Relaxed crystal structures

LaAsP (P21/c), relaxed in r2SCAN+rVV10:
{"group": "P2_1/c", "cell": {"a": 4.153, "b": 6.816, "c": 10.549, "beta": 106.22}, "sites": [["La", "4e", 0.088, 0.1771, 0.3589], ["As", "4e", 0.284, 0.6267, 0.4491], ["P", "4e", 0.4685, 0.1576, 0.6688]]}

LaAsP (P21/c), relaxed in r2SCAN+rVV10:
{"group": "P2_1/c", "cell": {"a": 4.227, "b": 6.762, "c": 10.459, "beta": 105.9}, "sites": [["La", "4e", 0.081, 0.1902, 0.3626], ["P", "4e", 0.3111, 0.6167, 0.4558], ["As", "4e", 0.464, 0.1569, 0.6657]]}

Ca5As4P4 (C2/m), relaxed in r2SCAN+rVV10:
{"group": "C2/m", "cell": {"a": 7.006, "b": 12.145, "c": 7.59, "beta": 108.35}, "sites": [["Ca", "2a", 0, 0, 0], ["Ca", "4g", 0, 0.329, 0], ["Ca", "4h", 0, 0.1617, 0.5], ["As", "8j", 0.2353, 0.3433, 0.7405], ["P", "4i", 0.2781, 0, 0.741], ["P", "4i", 0.454, 0, 0.3391]]}
